Relaxed structures: Rb3Na2AuSb2

Films of Rb3Na2AuSb2 were cut with (10-10) or (11-20) faces. Each has the bulk's composition, and bare surfaces. Indices refer to the conventional cell of the ordered crystal (R-3m). The in-plane lattice was held at the bulk's, and all atoms relaxed.

Rb3Na2AuSb2 (R-3m), relaxed in r2SCAN+D4:
{"group": "R-3m", "cell": {"a": 5.775, "c": 28.22}, "sites": [["Au", "3b", 0, 0, 0.5], ["Na", "6c", 0, 0, 0.2843], ["Rb", "3a", 0, 0, 0], ["Rb", "6c", 0, 0, 0.1342], ["Sb", "6c", 0, 0, 0.4052]]}

The (10-10) surface of Rb3Na2AuSb2 (R-3m), 8.3 Å film, relaxed in r2SCAN:
40
Lattice="5.7977 0 0 0 28.3782 0 0 0 19.6317" pbc="T T F"
Rb 2.899 9.384 4.31
Rb 2.899 5.049 4.972
Na 0 27.882 6.018
Sb 0 7.965 6.115
Rb 2.899 13.603 6.176
Na 2.899 1.413 6.31
Sb 2.899 26.712 6.595
Au 0 5.363 6.778
Sb 0 2.71 7.025
Au 2.899 24.184 7.245
Na 2.899 8.277 7.775
Na 0 10.698 7.764
Na 2.899 18.795 7.917
Sb 2.899 21.726 8.093
Rb 0 24.918 8.386
Rb 0 15.713 8.498
Rb 2.899 4.268 8.787
Sb 2.899 11.558 9.206
Rb 2.899 0 9.816
Rb 0 7.479 9.835
Au 2.899 14.189 9.816
Rb 0 20.9 9.797
Sb 2.899 16.82 10.426
Rb 2.899 24.11 10.844
Rb 0 12.665 11.134
Rb 0 3.461 11.245
Sb 2.899 6.652 11.539
Na 2.899 9.583 11.715
Na 0 17.68 11.868
Na 2.899 20.102 11.857
Au 2.899 4.194 12.387
Sb 0 25.668 12.607
Au 0 23.015 12.854
Sb 2.899 1.666 13.037
Na 2.899 26.965 13.321
Rb 2.899 14.775 13.455
Sb 0 20.414 13.517
Na 0 0.497 13.613
Rb 2.899 23.329 14.659
Rb 2.899 18.994 15.322

The (10-10) surface of Rb3Na2AuSb2 (R-3m), 8.3 Å film, relaxed in PBEsol:
40
Lattice="5.743 0 0 0 28.1273 0 0 0 19.6317" pbc="T T F"
Rb 2.872 9.335 4.38
Rb 2.872 5.05 4.993
Na 0 27.645 6.031
Sb 0 7.89 6.115
Rb 2.872 13.474 6.219
Na 2.872 1.434 6.334
Sb 2.872 26.486 6.632
Au 0 5.314 6.78
Sb 0 2.687 7.078
Au 2.872 23.98 7.309
Na 0 10.623 7.745
Na 2.872 8.198 7.804
Na 2.872 18.606 7.91
Sb 2.872 21.533 8.136
Rb 0 15.605 8.529
Rb 0 24.775 8.452
Rb 2.872 4.265 8.768
Sb 2.872 11.456 9.196
Rb 2.872 0 9.816
Rb 0 7.422 9.831
Au 2.872 14.064 9.816
Rb 0 20.706 9.801
Sb 2.872 16.671 10.435
Rb 2.872 23.862 10.864
Rb 0 12.522 11.103
Rb 0 3.352 11.18
Sb 2.872 6.595 11.495
Na 2.872 9.522 11.721
Na 2.872 19.93 11.827
Na 0 17.505 11.887
Au 2.872 4.147 12.323
Sb 0 25.44 12.554
Au 0 22.813 12.851
Sb 2.872 1.641 13
Na 2.872 26.694 13.298
Rb 2.872 14.653 13.413
Sb 0 20.237 13.516
Na 0 0.482 13.601
Rb 2.872 23.078 14.639
Rb 2.872 18.793 15.252

The (10-10) surface of Rb3Na2AuSb2 (R-3m), 8.3 Å film, relaxed in r2SCAN+D4:
40
Lattice="5.7719 0 0 0 28.2314 0 0 0 19.6317" pbc="T T F"
Rb 2.886 9.337 4.306
Rb 2.886 5.03 5.005
Na 0 27.733 6.008
Sb 0 7.924 6.125
Rb 2.886 13.532 6.169
Na 2.886 1.412 6.342
Sb 2.886 26.573 6.593
Au 0 5.333 6.825
Sb 0 2.682 7.078
Au 2.886 24.046 7.238
Na 2.886 8.255 7.778
Na 0 10.663 7.753
Na 2.886 18.667 7.879
Sb 2.886 21.591 8.084
Rb 0 24.789 8.407
Rb 0 15.624 8.491
Rb 2.886 4.263 8.814
Sb 2.886 11.487 9.206
Rb 2.886 0 9.816
Au 2.886 14.116 9.816
Rb 0 20.728 9.781
Rb 0 7.503 9.851
Sb 2.886 16.744 10.426
Rb 2.886 23.968 10.818
Rb 0 12.607 11.14
Rb 0 3.442 11.224
Sb 2.886 6.641 11.548
Na 2.886 9.564 11.753
Na 0 17.568 11.878
Na 2.886 19.976 11.853
Au 2.886 4.185 12.394
Sb 0 25.549 12.554
Au 0 22.898 12.807
Sb 2.886 1.659 13.038
Na 2.886 26.819 13.29
Rb 2.886 14.699 13.463
Sb 0 20.308 13.507
Na 0 0.498 13.624
Rb 2.886 23.202 14.626
Rb 2.886 18.895 15.326

The (11-20) surface of Rb3Na2AuSb2 (R-3m), 11.5 Å film, relaxed in r2SCAN:
32
Lattice="10.0342 -0.0008 0 -3.3491 9.4669 0 0 0 21.6149" pbc="T T F"
Rb 4.603 3.128 6.209
Rb -1.675 4.733 6.248
Rb 2.082 6.339 6.209
Na 0.593 1.583 6.635
Na 6.092 7.883 6.635
Au 5.017 0 6.652
Sb 7.523 0.919 6.676
Sb -0.838 8.547 6.676
Sb 0.828 3.844 9.034
Sb 5.857 5.622 9.034
Au 3.343 4.733 9.077
Na 7.562 2.748 9.18
Na -0.877 6.718 9.18
Rb 3.574 1.236 9.503
Rb 3.112 8.23 9.503
Rb 0 0 9.669
Rb -1.675 4.733 11.946
Rb 4.786 3.497 12.112
Rb 1.899 5.969 12.112
Na 0.798 1.984 12.435
Na 5.887 7.482 12.435
Au 5.017 0 12.538
Sb 7.532 0.889 12.581
Sb -0.847 8.577 12.581
Sb 0.837 3.814 14.939
Sb 5.848 5.652 14.939
Na 7.767 3.15 14.98
Au 3.343 4.733 14.963
Na -1.082 6.316 14.98
Rb 0 0 15.367
Rb 3.756 1.605 15.406
Rb 2.929 7.861 15.406

The (11-20) surface of Rb3Na2AuSb2 (R-3m), 11.5 Å film, relaxed in PBEsol:
32
Lattice="9.9448 0.001 0 -3.3175 9.3777 0 0 0 21.6149" pbc="T T F"
Rb 4.615 3.133 6.271
Rb 2.012 6.246 6.271
Rb -1.659 4.689 6.412
Na 0.626 1.577 6.644
Na 6.002 7.802 6.644
Au 4.972 0.001 6.665
Sb 7.452 0.944 6.725
Sb -0.825 8.435 6.725
Sb 0.821 3.788 9.092
Au 3.314 4.689 9.115
Sb 5.806 5.591 9.092
Na 7.435 2.667 9.292
Na -0.807 6.712 9.292
Rb 3.54 1.222 9.493
Rb 3.087 8.157 9.493
Rb 0 0 9.647
Rb -1.659 4.689 11.968
Rb 4.746 3.468 12.122
Rb 1.881 5.911 12.122
Na 0.852 2.023 12.323
Na 5.776 7.356 12.323
Au 4.972 0.001 12.5
Sb 7.465 0.902 12.523
Sb -0.838 8.477 12.523
Sb 0.834 3.746 14.89
Au 3.314 4.689 14.95
Sb 5.793 5.633 14.89
Na 7.66 3.113 14.971
Na -1.033 6.266 14.971
Rb 0 0 15.203
Rb 3.671 1.557 15.343
Rb 2.957 7.822 15.343

The (11-20) surface of Rb3Na2AuSb2 (R-3m), 11.5 Å film, relaxed in r2SCAN+D4:
32
Lattice="9.9831 -0.0031 0 -3.3342 9.4249 0 0 0 21.6149" pbc="T T F"
Rb 4.58 3.124 6.219
Rb 2.069 6.298 6.219
Rb -1.667 4.712 6.266
Na 0.596 1.578 6.638
Na 6.053 7.843 6.638
Au 4.992 -0.002 6.658
Sb 7.49 0.924 6.692
Sb -0.841 8.498 6.692
Sb 0.815 3.818 9.053
Au 3.324 4.711 9.093
Sb 5.834 5.603 9.053
Na 7.528 2.735 9.206
Na -0.879 6.687 9.206
Rb 3.563 1.232 9.503
Rb 3.086 8.19 9.503
Rb 0 0 9.66
Rb -1.667 4.712 11.955
Rb 4.753 3.478 12.112
Rb 1.896 5.944 12.112
Na 0.788 1.975 12.409
Na 5.861 7.447 12.409
Au 4.992 -0.002 12.521
Sb 7.501 0.891 12.562
Sb -0.852 8.531 12.562
Sb 0.826 3.786 14.923
Sb 5.823 5.636 14.923
Na 7.72 3.131 14.977
Au 3.324 4.711 14.957
Na -1.071 6.291 14.977
Rb 0 0 15.348
Rb 3.736 1.585 15.396
Rb 2.913 7.837 15.396
